Relaxed structures from a DFT study of gaseous SiCl3; name: silicon trichloride

They can include metastable forms and fragments. An ion may have rearranged or come apart. Learned potentials proposed many of the starting structures.

The cation of SiCl3 (3 Cl and 1 Si atoms, charge +1, singlet), relaxed in ωB97X-D3(BJ):
4
pbc="F F F"
Si 0 0 0
Cl 0.984 -1.127 -1.239
Cl 0.005 1.929 -0.228
Cl -0.989 -0.802 1.467

The anion of SiCl3 (3 Cl and 1 Si atoms, charge -1, singlet), relaxed in ωB97X-D3(BJ):
4
pbc="F F F"
Si -0.357 -0.414 -0.614
Cl -1.011 1.618 -0.138
Cl 1.791 0 -0.674
Cl -0.423 -1.204 1.425
